Relaxed structures from a DFT study of gaseous InCl(NMe3); name: chloro(trimethylamine)indium

They can include metastable forms and fragments. An ion may have rearranged or come apart. Learned potentials proposed many of the starting structures.

The neutral form of InCl(NMe3) (3 C, 1 Cl, 9 H, 1 In and 1 N atoms, singlet), relaxed in ωB97X-D3(BJ):
15
pbc="F F F"
In 1.873 1.34 -1.32
Cl 0.515 0.687 -3.257
C 0.111 -1.312 -0.372
N 0.141 0.079 0.082
C -1.155 0.728 -0.121
C 0.57 0.173 1.476
H -0.606 -1.917 0.218
H -0.171 -1.34 -1.433
H 1.113 -1.757 -0.264
H -1.088 1.787 0.174
H -1.422 0.678 -1.186
H -1.95 0.247 0.482
H -0.132 -0.346 2.158
H 1.568 -0.276 1.589
H 0.633 1.23 1.775

The cation of InCl(NMe3) (3 C, 1 Cl, 9 H, 1 In and 1 N atoms, charge +1, doublet), relaxed in ωB97X-D3(BJ):
15
pbc="F F F"
In 1.004 0.823 -2.013
Cl -0.481 0.007 -3.568
C 0.08 -1.37 -0.087
N 0.173 0.111 -0.006
C -1.182 0.704 0.126
C 1.038 0.521 1.126
H -0.374 -1.764 0.836
H -0.543 -1.655 -0.946
H 1.086 -1.8 -0.199
H -1.106 1.8 0.174
H -1.8 0.413 -0.735
H -1.658 0.342 1.052
H 0.607 0.161 2.074
H 2.042 0.091 1.003
H 1.113 1.617 1.161

The anion of InCl(NMe3) (3 C, 1 Cl, 9 H, 1 In and 1 N atoms, charge -1, doublet), relaxed in ωB97X-D3(BJ):
15
pbc="F F F"
In 2.011 1.451 -1.394
Cl 0.442 0.64 -3.332
C 0.111 -1.309 -0.364
N 0.119 0.064 0.115
C -1.161 0.718 -0.105
C 0.554 0.16 1.495
H -0.624 -1.936 0.192
H -0.134 -1.313 -1.435
H 1.115 -1.745 -0.244
H -1.093 1.772 0.207
H -1.393 0.698 -1.18
H -1.982 0.225 0.464
H -0.138 -0.362 2.195
H 1.557 -0.282 1.597
H 0.618 1.22 1.788
